Relaxed structures from a DFT study of a vacancy of Se beside a vacancy of Se across the layer in free-standing monolayer 1T-PtSe2

They can include metastable forms and reference structures, such as a clean host or a free molecule. Learned potentials proposed many of the starting structures, and made any amorphous part.

A slab (Pt25Se48, net moment 2 μB), relaxed in HSE06:
73
Lattice="18.4601 0 0 -9.23 15.9869 0 0 0 19" pbc="T T F"
Se 5.474 1.072 8.216
Se 9.21 1.072 8.205
Se 12.943 1.071 8.188
Se 16.696 1.072 8.202
Se 0.036 4.189 8.201
Se 3.672 4.227 8.213
Se 7.372 4.256 8.228
Se 11.075 4.262 8.221
Se 14.778 4.257 8.208
Se -1.84 7.44 8.188
Se 1.849 7.441 8.177
Se 5.531 7.443 8.214
Se 9.229 7.461 8.23
Se 12.922 7.462 8.221
Se -3.707 10.672 8.205
Se -0.002 10.655 8.175
Se 3.7 10.654 8.183
Se 7.395 10.672 8.214
Se 11.076 10.671 8.227
Se -5.576 13.908 8.216
Se -1.861 13.864 8.181
Se 1.848 13.859 8.175
Se 5.556 13.862 8.177
Se 9.251 13.89 8.212
Pt -1.816 3.181 9.43
Pt 7.358 0.003 9.498
Pt 11.082 0.005 9.478
Pt 14.803 0.006 9.476
Pt 0.047 0.08 9.503
Pt 1.8 3.116 9.502
Pt 5.503 3.192 9.526
Pt 9.225 3.192 9.523
Pt 12.948 3.194 9.504
Pt -3.676 6.374 9.504
Pt 0.013 6.362 9.476
Pt 3.675 6.364 9.5
Pt 7.376 6.389 9.526
Pt 11.08 6.392 9.528
Pt -5.536 9.599 9.522
Pt -1.848 9.585 9.478
Pt 1.846 9.582 9.473
Pt 5.538 9.592 9.499
Pt 9.23 9.602 9.526
Pt -7.396 12.822 9.525
Pt -3.708 12.811 9.497
Pt -0.004 12.792 9.472
Pt 3.701 12.795 9.473
Pt 7.402 12.82 9.5
Pt 3.661 0.018 9.573
Se 3.611 2.126 10.802
Se 7.364 2.126 10.813
Se 11.096 2.126 10.796
Se 14.832 2.125 10.786
Se -1.809 5.278 10.786
Se 1.825 5.294 10.789
Se 5.52 5.323 10.824
Se 9.228 5.326 10.825
Se 12.937 5.321 10.82
Se -3.677 8.512 10.795
Se 0 8.513 10.772
Se 3.681 8.512 10.785
Se 7.376 8.531 10.816
Se 11.078 8.529 10.824
Se -5.543 11.744 10.813
Se -1.846 11.722 10.779
Se 1.847 11.723 10.769
Se 5.545 11.741 10.785
Se 9.226 11.742 10.823
Se -3.702 14.927 10.794
Se 0.002 14.922 10.779
Se 3.704 14.927 10.772
Se -7.419 14.993 10.802
Se 7.405 14.956 10.788

A slab (Pt25Se48), relaxed in HSE06:
73
Lattice="18.4601 0 0 -9.23 15.9869 0 0 0 19" pbc="T T F"
Se 5.464 1.074 8.22
Se 9.209 1.073 8.206
Se 12.948 1.071 8.184
Se 16.707 1.078 8.174
Se 0.036 4.177 8.175
Se 3.642 4.202 8.229
Se 7.363 4.254 8.238
Se 11.073 4.263 8.226
Se 14.783 4.255 8.203
Se -1.837 7.436 8.185
Se 1.852 7.435 8.17
Se 5.53 7.442 8.221
Se 9.227 7.462 8.241
Se 12.921 7.464 8.227
Se -3.709 10.673 8.206
Se -0.002 10.653 8.169
Se 3.702 10.652 8.177
Se 7.396 10.674 8.221
Se 11.073 10.68 8.238
Se -5.583 13.915 8.22
Se -1.865 13.866 8.181
Se 1.849 13.86 8.169
Se 5.563 13.863 8.169
Se 9.259 13.928 8.227
Pt -1.803 3.172 9.423
Pt 7.353 0.005 9.497
Pt 11.085 0.006 9.472
Pt 14.818 0.01 9.462
Pt 0.067 0.116 9.5
Pt 1.779 3.081 9.501
Pt 5.488 3.188 9.538
Pt 9.222 3.192 9.527
Pt 12.953 3.192 9.502
Pt 0.017 6.347 9.464
Pt -3.672 6.37 9.503
Pt 3.669 6.354 9.501
Pt 7.372 6.388 9.535
Pt 11.08 6.392 9.534
Pt -5.537 9.602 9.527
Pt -1.847 9.582 9.473
Pt 1.846 9.579 9.466
Pt 5.538 9.592 9.5
Pt 9.23 9.606 9.535
Pt -7.401 12.837 9.538
Pt -3.712 12.814 9.498
Pt -0.004 12.792 9.466
Pt 3.704 12.796 9.465
Pt 7.407 12.83 9.5
Pt 3.649 0.025 9.577
Se 3.6 2.119 10.827
Se 7.358 2.126 10.816
Se 11.098 2.124 10.794
Se 14.842 2.123 10.78
Se -1.802 5.269 10.78
Se 1.818 5.256 10.774
Se 5.513 5.321 10.831
Se 9.227 5.324 10.831
Se 12.941 5.318 10.819
Se -3.675 8.511 10.794
Se 0.003 8.504 10.763
Se 3.68 8.51 10.78
Se 7.374 8.532 10.824
Se 11.078 8.531 10.831
Se -5.546 11.749 10.816
Se -1.845 11.721 10.773
Se 1.849 11.722 10.759
Se 5.546 11.742 10.78
Se 9.224 11.749 10.831
Se -3.707 14.93 10.797
Se 0.004 14.922 10.773
Se 3.713 14.93 10.762
Se -7.419 15.007 10.826
Se 7.434 14.983 10.772

A slab (Pt25Se48, charge -1, net moment 1 μB), relaxed in r2SCAN+rVV10:
73
Lattice="18.4222 0 0 -9.2111 15.9541 0 0 0 19" pbc="T T F"
Se 1.847 7.41 8.144
Se -0.004 10.629 8.136
Se 3.7 10.627 8.15
Se 1.847 13.834 8.136
Se 5.561 13.84 8.145
Se 5.448 1.071 8.202
Se 9.189 1.079 8.181
Se 12.925 1.075 8.158
Se 16.69 1.076 8.164
Se 0.043 4.154 8.16
Se 3.654 4.196 8.189
Se 7.354 4.249 8.223
Se 11.042 4.258 8.212
Se 14.725 4.261 8.157
Se -1.837 7.414 8.157
Se 5.518 7.419 8.202
Se 9.205 7.449 8.234
Se 12.887 7.453 8.212
Se -3.708 10.648 8.181
Se 7.388 10.657 8.202
Se 11.051 10.654 8.223
Se -1.867 13.841 8.158
Se -5.573 13.89 8.203
Se 9.247 13.883 8.19
Pt -1.785 3.158 9.435
Pt 7.333 0.005 9.496
Pt 11.064 0.007 9.465
Pt 14.793 0.013 9.461
Pt 0.072 0.124 9.507
Pt 1.772 3.065 9.5
Pt 5.472 3.178 9.54
Pt 9.201 3.184 9.535
Pt 12.93 3.186 9.504
Pt 0.016 6.327 9.46
Pt 3.653 6.327 9.5
Pt -3.663 6.354 9.503
Pt 7.353 6.374 9.545
Pt 11.057 6.38 9.545
Pt -5.526 9.585 9.535
Pt -1.843 9.56 9.465
Pt 1.843 9.555 9.455
Pt 5.527 9.573 9.5
Pt 9.21 9.591 9.545
Pt -7.385 12.818 9.542
Pt -3.707 12.791 9.496
Pt -0.004 12.766 9.455
Pt 3.7 12.772 9.455
Pt 7.401 12.819 9.501
Pt 3.625 0.034 9.566
Se 3.578 2.115 10.84
Se 7.339 2.116 10.843
Se 11.075 2.113 10.819
Se 14.815 2.12 10.798
Se -1.797 5.256 10.798
Se 1.807 5.259 10.809
Se 12.92 5.304 10.841
Se -3.661 8.497 10.819
Se 0.002 8.492 10.777
Se 3.665 8.488 10.799
Se -5.531 11.73 10.844
Se -1.835 11.692 10.787
Se 1.848 11.697 10.767
Se 5.535 11.726 10.799
Se -3.673 14.884 10.842
Se 0.011 14.888 10.788
Se 3.7 14.897 10.777
Se -7.411 14.988 10.844
Se 7.403 14.951 10.809
Se 5.493 5.305 10.855
Se 9.206 5.311 10.864
Se 7.352 8.518 10.851
Se 11.057 8.517 10.864
Se 9.205 11.736 10.856

A slab (Pt25Se48, charge -1, net moment 3 μB), relaxed in r2SCAN+rVV10:
73
Lattice="18.4222 0 0 -9.2111 15.9541 0 0 0 19" pbc="T T F"
Se 14.618 4.323 8.103
Se 0.004 10.623 8.146
Se 1.856 13.829 8.146
Se 5.451 1.068 8.233
Se 9.192 1.075 8.189
Se 12.933 1.072 8.171
Se 16.729 1.091 8.25
Se 0.05 4.113 8.249
Se 3.698 4.211 8.214
Se 7.346 4.249 8.229
Se 11.029 4.263 8.197
Se -1.831 7.409 8.171
Se 1.854 7.4 8.171
Se 5.516 7.424 8.222
Se 9.195 7.455 8.225
Se 12.876 7.463 8.197
Se -3.704 10.647 8.189
Se 3.705 10.625 8.169
Se 7.382 10.656 8.222
Se 11.046 10.658 8.229
Se -1.861 13.837 8.169
Se 5.572 13.84 8.171
Se 9.256 13.835 8.212
Se -5.568 13.889 8.232
Pt 7.343 0 9.511
Pt 11.069 0.004 9.473
Pt 14.799 0.016 9.491
Pt -1.83 3.184 9.497
Pt 9.201 3.185 9.535
Pt 12.901 3.197 9.495
Pt 0.016 6.321 9.491
Pt 3.668 6.332 9.526
Pt 11.048 6.385 9.53
Pt 14.735 6.374 9.495
Pt -5.527 9.585 9.535
Pt -1.838 9.557 9.473
Pt 1.846 9.552 9.473
Pt 5.528 9.572 9.522
Pt -3.697 12.786 9.512
Pt 0.003 12.762 9.464
Pt 3.705 12.771 9.473
Pt 7.404 12.803 9.526
Pt 3.64 0.026 9.617
Pt 0.119 0.092 9.594
Pt 1.824 3.042 9.592
Pt 5.5 3.178 9.567
Pt 7.357 6.376 9.55
Pt 9.21 9.586 9.551
Pt -7.371 12.794 9.567
Se 11.072 2.111 10.826
Se 14.769 2.141 10.804
Se 1.821 5.238 10.819
Se -1.839 5.284 10.805
Se 12.899 5.316 10.832
Se -3.661 8.501 10.826
Se 0.002 8.492 10.792
Se 3.666 8.491 10.826
Se -1.826 11.687 10.797
Se 1.85 11.696 10.78
Se 5.533 11.726 10.826
Se 0.02 14.883 10.797
Se 3.701 14.897 10.792
Se 7.43 14.951 10.817
Se 3.637 2.105 10.896
Se 7.355 2.106 10.865
Se 5.514 5.309 10.88
Se 9.21 5.311 10.86
Se 7.359 8.514 10.864
Se 11.059 8.513 10.861
Se -5.516 11.722 10.865
Se 9.213 11.716 10.88
Se -7.374 14.943 10.897
Se -3.655 14.874 10.863

A slab (Pt25Se48, charge -1, net moment 3 μB), relaxed in HSE06:
73
Lattice="18.4601 0 0 -9.23 15.9869 0 0 0 19" pbc="T T F"
Se 14.638 4.338 8.128
Se 9.212 1.077 8.218
Se 12.954 1.075 8.201
Se 3.728 4.236 8.228
Se 11.049 4.272 8.225
Se -1.838 7.428 8.201
Se 1.858 7.421 8.202
Se 5.532 7.446 8.246
Se 9.216 7.469 8.246
Se 12.901 7.48 8.225
Se 0.004 10.646 8.177
Se 3.71 10.647 8.199
Se -3.71 10.668 8.218
Se 7.394 10.671 8.247
Se 9.271 13.837 8.227
Se -1.864 13.866 8.199
Se 1.858 13.858 8.177
Se 5.578 13.865 8.202
Se 5.47 1.07 8.259
Se 16.75 1.088 8.283
Se 0.048 4.134 8.283
Se 7.371 4.26 8.252
Se 11.072 10.671 8.251
Se -5.576 13.912 8.26
Pt 7.36 0 9.519
Pt 11.089 0.004 9.483
Pt 14.82 0.014 9.501
Pt -1.841 3.194 9.505
Pt 9.222 3.191 9.542
Pt 12.92 3.206 9.501
Pt 0.014 6.343 9.501
Pt 3.682 6.356 9.53
Pt 11.069 6.399 9.534
Pt 14.76 6.393 9.501
Pt -5.537 9.602 9.542
Pt -1.843 9.579 9.483
Pt 1.849 9.575 9.483
Pt 5.538 9.592 9.53
Pt -3.704 12.81 9.519
Pt 0.002 12.788 9.474
Pt 3.709 12.796 9.483
Pt 7.413 12.818 9.531
Pt 0.101 0.047 9.59
Pt 3.649 0.025 9.62
Pt 1.856 3.086 9.59
Pt 5.524 3.187 9.566
Pt 7.376 6.391 9.552
Pt 9.229 9.601 9.552
Pt -7.382 12.807 9.566
Se 7.376 2.111 10.849
Se 11.09 2.114 10.814
Se 14.789 2.148 10.788
Se -1.849 5.303 10.788
Se 1.831 5.265 10.806
Se 9.229 5.324 10.844
Se 12.922 5.329 10.817
Se -3.67 8.523 10.814
Se 0.002 8.515 10.781
Se 3.675 8.513 10.813
Se 7.377 8.531 10.848
Se 11.08 8.53 10.844
Se -5.524 11.741 10.849
Se -1.83 11.713 10.786
Se 1.851 11.721 10.771
Se 5.541 11.745 10.813
Se 0.018 14.913 10.786
Se 3.703 14.926 10.781
Se 7.433 14.967 10.805
Se 3.662 2.119 10.872
Se 5.531 5.324 10.86
Se 9.231 11.733 10.86
Se -3.658 14.902 10.854
Se -7.387 14.953 10.872

A slab (Pt25Se48, charge -1, net moment 1 μB), relaxed in HSE06:
73
Lattice="18.4601 0 0 -9.23 15.9869 0 0 0 19" pbc="T T F"
Se 5.482 1.064 8.233
Se 9.214 1.079 8.202
Se 12.948 1.077 8.177
Se 16.708 1.071 8.19
Se 0.043 4.179 8.19
Se 3.685 4.219 8.207
Se 7.377 4.256 8.239
Se 11.064 4.266 8.226
Se 14.725 4.288 8.153
Se -1.842 7.432 8.176
Se 1.856 7.431 8.169
Se 5.537 7.438 8.219
Se 9.228 7.462 8.244
Se 12.913 7.47 8.226
Se 0.001 10.649 8.162
Se 3.709 10.648 8.173
Se -3.711 10.665 8.202
Se 7.403 10.671 8.219
Se 11.079 10.668 8.239
Se -5.565 13.905 8.233
Se -1.861 13.864 8.187
Se 1.854 13.858 8.162
Se 5.568 13.861 8.169
Se 9.265 13.885 8.208
Pt -1.797 3.169 9.436
Pt 7.364 -0.001 9.504
Pt 11.088 0.004 9.467
Pt 14.811 0.009 9.464
Pt 0.045 0.069 9.501
Pt 1.809 3.123 9.501
Pt 5.503 3.184 9.536
Pt 9.225 3.19 9.533
Pt 12.949 3.194 9.496
Pt -3.675 6.373 9.496
Pt 0.014 6.353 9.464
Pt 3.673 6.353 9.5
Pt 7.376 6.386 9.538
Pt 11.081 6.392 9.537
Pt -5.534 9.601 9.533
Pt -1.843 9.579 9.467
Pt 1.85 9.576 9.461
Pt 5.542 9.59 9.499
Pt 9.233 9.604 9.538
Pt -7.39 12.827 9.536
Pt -3.701 12.807 9.504
Pt 0.002 12.788 9.463
Pt 3.707 12.793 9.461
Pt 7.411 12.827 9.5
Pt 3.651 0.024 9.564
Se 3.608 2.121 10.811
Se 7.366 2.117 10.824
Se 11.099 2.114 10.798
Se 14.833 2.129 10.767
Se -1.811 5.275 10.767
Se 1.819 5.297 10.794
Se 5.516 5.319 10.83
Se 9.229 5.322 10.838
Se 12.944 5.316 10.813
Se -3.666 8.515 10.798
Se 0.005 8.512 10.76
Se 3.68 8.51 10.78
Se 7.374 8.532 10.826
Se 11.082 8.531 10.838
Se -5.534 11.747 10.824
Se -1.83 11.71 10.773
Se 1.855 11.718 10.755
Se 5.546 11.742 10.78
Se 9.227 11.748 10.831
Se -3.641 14.892 10.847
Se 0.02 14.914 10.774
Se 3.706 14.924 10.76
Se -7.417 15 10.811
Se 7.398 14.961 10.794

A slab (Pt25Se48, charge -2, net moment 2 μB), relaxed in r2SCAN+rVV10:
73
Lattice="18.4222 0 0 -9.2111 15.9541 0 0 0 19" pbc="T T F"
Se 14.598 4.335 8.104
Se 5.456 1.07 8.238
Se 9.194 1.082 8.211
Se 12.932 1.08 8.186
Se 16.727 1.098 8.22
Se 0.044 4.11 8.221
Se 3.704 4.212 8.197
Se 11.026 4.265 8.234
Se -1.838 7.406 8.186
Se 1.854 7.395 8.178
Se 5.52 7.425 8.245
Se 12.873 7.464 8.234
Se -3.709 10.642 8.211
Se 0.004 10.621 8.157
Se 3.71 10.622 8.185
Se 7.383 10.652 8.245
Se -1.859 13.837 8.181
Se 1.857 13.832 8.157
Se 5.576 13.842 8.178
Se 9.258 13.83 8.197
Se -5.567 13.885 8.238
Se 7.352 4.251 8.256
Se 9.196 7.454 8.267
Se 11.048 10.652 8.256
Pt 7.341 0.001 9.523
Pt 11.073 0.006 9.489
Pt 14.812 0.024 9.488
Pt -1.799 3.166 9.495
Pt 12.912 3.193 9.523
Pt 0.017 6.306 9.488
Pt 3.655 6.317 9.536
Pt 14.744 6.367 9.523
Pt 1.847 9.547 9.483
Pt -1.837 9.553 9.489
Pt 5.527 9.572 9.548
Pt -3.699 12.787 9.523
Pt 0.004 12.761 9.476
Pt 3.709 12.773 9.483
Pt 7.411 12.822 9.536
Pt 3.634 0.029 9.604
Pt 0.132 0.158 9.564
Pt 1.771 2.998 9.566
Pt 5.481 3.171 9.581
Pt 9.198 3.184 9.568
Pt 7.352 6.373 9.583
Pt 11.05 6.383 9.57
Pt -5.527 9.587 9.568
Pt 9.21 9.592 9.583
Pt -7.374 12.812 9.581
Se 14.795 2.139 10.81
Se 1.809 5.204 10.809
Se -1.824 5.264 10.81
Se 0.005 8.483 10.8
Se 3.657 8.483 10.843
Se -1.822 11.686 10.811
Se 1.853 11.694 10.79
Se 5.536 11.737 10.843
Se 0.022 14.881 10.811
Se 3.71 14.899 10.801
Se 7.452 14.977 10.809
Se 3.599 2.102 10.885
Se 7.34 2.099 10.888
Se 11.077 2.102 10.856
Se 5.495 5.298 10.893
Se 9.206 5.307 10.896
Se 12.911 5.309 10.86
Se -3.651 8.501 10.856
Se 7.354 8.517 10.894
Se 11.06 8.519 10.896
Se -5.516 11.739 10.888
Se 9.213 11.737 10.893
Se -3.654 14.873 10.877
Se -7.389 14.977 10.885

A slab (Pt25Se48, charge -2, net moment 4 μB), relaxed in r2SCAN+rVV10:
73
Lattice="18.4222 0 0 -9.2111 15.9541 0 0 0 19" pbc="T T F"
Se 12.928 1.09 8.145
Se 14.584 4.343 8.078
Se -1.849 7.405 8.144
Se 1.847 7.404 8.141
Se 0.002 10.621 8.136
Se 3.704 10.625 8.146
Se 1.856 13.833 8.135
Se 5.565 13.844 8.141
Se 5.494 1.047 8.224
Se 9.196 1.084 8.179
Se 16.691 1.119 8.186
Se 0.008 4.132 8.184
Se 3.641 4.188 8.22
Se 7.337 4.249 8.227
Se 11.014 4.273 8.198
Se 5.518 7.419 8.198
Se 9.189 7.458 8.229
Se 12.86 7.471 8.198
Se -3.71 10.639 8.179
Se 7.388 10.657 8.198
Se 11.042 10.667 8.227
Se -1.842 13.826 8.17
Se -5.528 13.863 8.224
Se 9.248 13.897 8.22
Pt -1.845 3.193 9.446
Pt 11.075 0.005 9.464
Pt 14.792 0.026 9.453
Pt 0.12 0.209 9.506
Pt 1.723 2.983 9.499
Pt 5.473 3.165 9.547
Pt 9.19 3.186 9.535
Pt 12.892 3.202 9.486
Pt 0.005 6.322 9.452
Pt 3.656 6.332 9.5
Pt 7.345 6.374 9.546
Pt 11.039 6.39 9.536
Pt 14.726 6.379 9.486
Pt 1.848 9.548 9.453
Pt -5.533 9.594 9.536
Pt -1.836 9.552 9.464
Pt 5.527 9.573 9.5
Pt 9.206 9.597 9.546
Pt -7.373 12.823 9.548
Pt -3.673 12.766 9.513
Pt 0.015 12.755 9.463
Pt 3.708 12.771 9.453
Pt 7.398 12.813 9.5
Pt -1.839 15.943 9.513
Pt 3.686 -0.002 9.555
Se 3.575 2.073 10.817
Se 11.068 2.107 10.82
Se 14.769 2.144 10.777
Se 1.806 5.247 10.78
Se -1.841 5.283 10.777
Se 12.895 5.319 10.83
Se -3.659 8.506 10.82
Se 0.011 8.479 10.773
Se 3.666 8.489 10.801
Se -1.807 11.675 10.801
Se 1.865 11.687 10.77
Se 5.535 11.726 10.801
Se 0.039 14.873 10.801
Se 3.716 14.896 10.773
Se -7.376 15.012 10.819
Se 7.414 14.957 10.779
Se 7.337 2.101 10.855
Se 5.489 5.301 10.859
Se 9.197 5.312 10.863
Se 7.35 8.52 10.853
Se 11.051 8.524 10.864
Se -5.52 11.74 10.855
Se 9.207 11.741 10.859
Se -3.53 14.801 10.922

A slab (Pt25Se48, charge -2), relaxed in HSE06:
73
Lattice="18.4601 0 0 -9.23 15.9869 0 0 0 19" pbc="T T F"
Se 5.462 1.078 8.218
Se 9.205 1.087 8.196
Se 12.943 1.081 8.182
Se 16.707 1.053 8.21
Se 0.057 4.192 8.208
Se 3.726 4.253 8.164
Se 7.391 4.263 8.235
Se 11.073 4.266 8.236
Se 14.759 4.268 8.184
Se -1.849 7.435 8.181
Se 1.851 7.432 8.177
Se 5.537 7.429 8.213
Se 12.918 7.462 8.236
Se 3.71 10.648 8.177
Se -3.723 10.669 8.196
Se -0.007 10.654 8.156
Se 7.411 10.674 8.213
Se 11.08 10.651 8.234
Se 9.257 13.825 8.159
Se -5.587 13.914 8.218
Se -1.875 13.872 8.173
Se 1.846 13.863 8.156
Se 5.566 13.866 8.177
Se 9.233 7.458 8.252
Pt -1.778 3.159 9.443
Pt 0.026 0.045 9.502
Pt 7.345 0.009 9.489
Pt 11.078 0.006 9.465
Pt 14.804 0.007 9.476
Pt 1.82 3.153 9.5
Pt 5.502 3.191 9.525
Pt 9.228 3.191 9.536
Pt 12.961 3.189 9.512
Pt 3.665 6.349 9.5
Pt -3.665 6.366 9.512
Pt 0.012 6.361 9.475
Pt 7.375 6.387 9.54
Pt 11.085 6.39 9.547
Pt -5.534 9.597 9.535
Pt -1.85 9.588 9.464
Pt 1.844 9.581 9.46
Pt 5.538 9.592 9.5
Pt 9.232 9.604 9.539
Pt -7.396 12.823 9.524
Pt -3.719 12.819 9.489
Pt -0.009 12.795 9.453
Pt 3.702 12.797 9.46
Pt 7.411 12.836 9.499
Pt 3.623 0.039 9.558
Se 1.843 11.726 10.747
Se 3.6 2.146 10.791
Se 7.362 2.117 10.819
Se 11.101 2.11 10.805
Se 14.844 2.119 10.783
Se -1.797 5.271 10.783
Se 5.51 5.319 10.822
Se 9.229 5.321 10.844
Se 12.951 5.313 10.827
Se 1.819 5.354 10.836
Se -3.661 8.516 10.804
Se -0.003 8.533 10.765
Se 3.665 8.51 10.787
Se 7.366 8.537 10.822
Se 11.082 8.531 10.844
Se -5.536 11.749 10.818
Se -1.842 11.723 10.764
Se 5.539 11.756 10.786
Se 9.225 11.752 10.821
Se -3.683 14.916 10.817
Se 0.003 14.918 10.764
Se 3.685 14.921 10.765
Se 7.353 14.932 10.833
Se -7.442 14.992 10.792

A slab (Pt25Se48, charge +2), relaxed in rev-vdW-DF2:
73
Lattice="18.5935 0 0 -9.2967 16.1024 0 0 0 19" pbc="T T F"
Se 16.834 1.096 8.138
Se 0.03 4.197 8.135
Se 1.87 7.504 8.135
Se 5.592 13.952 8.135
Se 5.506 1.07 8.216
Se 9.273 1.069 8.193
Se 13.045 1.066 8.156
Se 7.401 4.279 8.21
Se 11.142 4.29 8.183
Se 14.874 4.294 8.163
Se -1.837 7.493 8.156
Se 5.564 7.501 8.193
Se 9.288 7.52 8.193
Se 13.012 7.529 8.183
Se 0.002 10.733 8.163
Se 3.72 10.734 8.164
Se -3.726 10.757 8.194
Se 7.442 10.754 8.193
Se 11.151 10.775 8.21
Se -5.611 14.019 8.217
Se -1.87 13.961 8.178
Se 1.861 13.954 8.163
Se 3.629 4.212 8.268
Se 9.323 14.076 8.27
Pt -1.838 3.208 9.391
Pt 7.416 -0.001 9.52
Pt 11.169 0.006 9.478
Pt 14.927 0.003 9.452
Pt 0.074 0.128 9.503
Pt 1.787 3.092 9.498
Pt 5.526 3.218 9.547
Pt 9.284 3.215 9.521
Pt 13.037 3.221 9.479
Pt -3.708 6.422 9.479
Pt 0.024 6.394 9.452
Pt 3.708 6.422 9.5
Pt 7.427 6.436 9.521
Pt 11.158 6.44 9.512
Pt -1.858 9.647 9.479
Pt 1.861 9.649 9.479
Pt -5.579 9.675 9.521
Pt 5.578 9.661 9.5
Pt 9.296 9.673 9.521
Pt -7.461 12.929 9.549
Pt -3.729 12.901 9.521
Pt -0.001 12.883 9.488
Pt 3.729 12.886 9.479
Pt 7.448 12.901 9.5
Pt 3.697 0.012 9.609
Se 1.834 5.247 10.731
Se 7.527 15.111 10.732
Se 7.408 2.155 10.843
Se 11.179 2.152 10.806
Se 14.946 2.15 10.784
Se -1.827 5.304 10.784
Se 9.295 5.369 10.836
Se 13.026 5.361 10.822
Se 0.006 8.548 10.79
Se -3.711 8.565 10.806
Se 3.714 8.569 10.807
Se 7.436 8.589 10.835
Se 11.154 8.589 10.837
Se -5.6 11.83 10.845
Se -1.856 11.794 10.817
Se 1.868 11.803 10.807
Se 5.592 11.822 10.807
Se -3.718 15.029 10.836
Se 0.014 15.033 10.816
Se 3.755 15.044 10.79
Se 3.62 2.124 10.863
Se 5.565 5.371 10.865
Se 9.287 11.818 10.865
Se -7.466 15.125 10.865
